KIn3BrI3 (Pm-3m)

This crystal was built from KTl3BrI3 (Pm-3m; itself a randomly generated crystal) by replacing Tl by In.

How was it computed?
Structure relaxed by PBEsol in the program VASP. Also run on that structure: the hybrid HSE06@PBE (GPAW) and r2SCAN (GPAW). Relaxed separately: the machine-learned potential MACE-MPA-0.

Computing times, on virtual CPUs of a shared server
Method | k-points | One run
PBEsol (VASP) | 4×4×4 | not given
r2SCAN (GPAW) | 4×4×4 | 3.4 min on 2 CPUs
HSE06@PBE (GPAW) | 2×2×2 | 46 s on 2 CPUs
MACE-MPA-0 | n/a | under 1 s on 1 CPU
One run is the wall time to compute the 8-atom cell from scratch, at fixed geometry with those k-points, plus any analysis of its bands, orbitals and charges, which differs between methods.

Spin-orbit coupling is left out of the properties listed below, though the crystal holds I. The formation energy's elemental references include the Br2 molecule and the I2 molecule.

Where are the atoms?
{"space_group": "Pm-3m (No. 221)", "abc_angstrom": [6.8, 6.8, 6.8], "angles": [90, 90, 90], "sites": [["K", "1b", 0.5, 0.5, 0.5], ["Br", "1a", 0, 0, 0], ["I", "3c", 0, 0.5, 0.5], ["In", "3d", 0, 0, 0.5]]}

K has 6 I at 3.40 Å; In has 2 Br at 3.40 and 4 I at 3.40 Å.

What is known of its stability?
At 0 K, PBEsol finds it unstable, with imaginary vibration at the zone centre (down to 26i cm⁻¹).

What does the calculation predict?
Property | Method and value
Band gap (eV) | PBEsol gives 0.69, HSE06@PBE gives 1.23, r2SCAN gives 0.96
Formation energy (eV/atom) | PBEsol gives −0.829, MACE-MPA-0 gives −0.896
Volume per atom (Å³) | PBEsol gives 39.31, MACE-MPA-0 gives 43.38
Bulk modulus (GPa) | PBEsol gives 17, MACE-MPA-0 gives 14
Harmonic-mean electron mass (m_e) | PBEsol gives 0.282
Harmonic-mean hole mass (m_e) | PBEsol gives 0.22
Shear modulus (GPa) | PBEsol gives 6, MACE-MPA-0 gives 6

In PBEsol the gap is direct; the valence edge is mainly In s and I p; the conduction edge is mainly In p.